Relaxed surfaces of CuB6Se2 (Aea2)

Miller indices refer to the conventional cell with roughly a = 8.2 Å, b = 18.2 Å, c = 6.0 Å. A slab's termination, or an adsorbate's site, needn't be the most stable one. Unless it was free, the lattice is the bulk crystal's, which may come from another functional.

A (010) slab (48 B, 8 Cu and 16 Se atoms), relaxed in r2SCAN with the first 36 atoms held:
72
Lattice="5.9726 0 0 0 8.0714 0 0 0 32.2202" pbc="T T F"
B 2.055 1.366 12
B 3.919 1.367 12
B 0.933 2.669 12
B 5.041 2.669 12
B 1.399 4.336 12.254
B 4.575 4.337 12.251
B 1.589 7.77 12.251
B 4.385 7.771 12.254
B 0 5.339 12.384
B 2.986 6.769 12.384
B 2.987 0.353 13.136
B 0.001 3.682 13.136
Se 2.987 4.966 13.35
Se 0.001 7.141 13.35
Se 2.944 0.546 15.138
Se 5.931 3.49 15.138
Cu 0.78 1.363 15.788
Cu 3.766 2.673 15.788
Cu 0.78 5.398 16.432
Cu 3.766 6.709 16.432
Se 2.944 4.582 17.082
Se 5.931 7.525 17.082
Se 2.987 0.93 18.87
Se 0.001 3.105 18.87
B 2.987 4.389 19.085
B 0.001 7.718 19.085
B 0 1.303 19.836
B 2.986 2.733 19.836
B 1.399 0.3 19.967
B 4.575 0.301 19.969
B 1.589 3.734 19.969
B 4.385 3.736 19.967
B 2.055 5.402 20.22
B 3.919 5.403 20.221
B 0.933 6.704 20.221
B 5.041 6.705 20.22
Cu 1.493 6.055 7.552
Cu 4.479 6.052 7.552
Se 0 4.364 7.683
Se 2.987 7.743 7.683
Se 0.001 0.936 9.505
Se 2.987 3.1 9.505
B 0.001 4.366 9.718
B 2.987 7.741 9.718
B 2.987 1.309 10.483
B 0.001 2.727 10.483
B 1.587 0.305 10.608
B 4.388 0.305 10.607
B 1.402 3.731 10.607
B 4.573 3.73 10.608
B 0.931 5.401 10.851
B 5.044 5.401 10.851
B 2.057 6.706 10.851
B 3.917 6.706 10.851
B 0.931 1.365 21.369
B 5.044 1.365 21.369
B 2.057 2.671 21.369
B 3.917 2.67 21.369
B 1.587 4.341 21.612
B 4.388 4.34 21.613
B 1.402 7.767 21.613
B 4.573 7.766 21.612
B 2.987 5.345 21.737
B 0.001 6.762 21.737
B 0.001 0.331 22.502
B 2.987 3.705 22.502
Se 0.001 4.972 22.715
Se 2.987 7.135 22.715
Se 0 0.328 24.538
Se 2.987 3.707 24.538
Cu 1.493 2.019 24.668
Cu 4.479 2.017 24.668
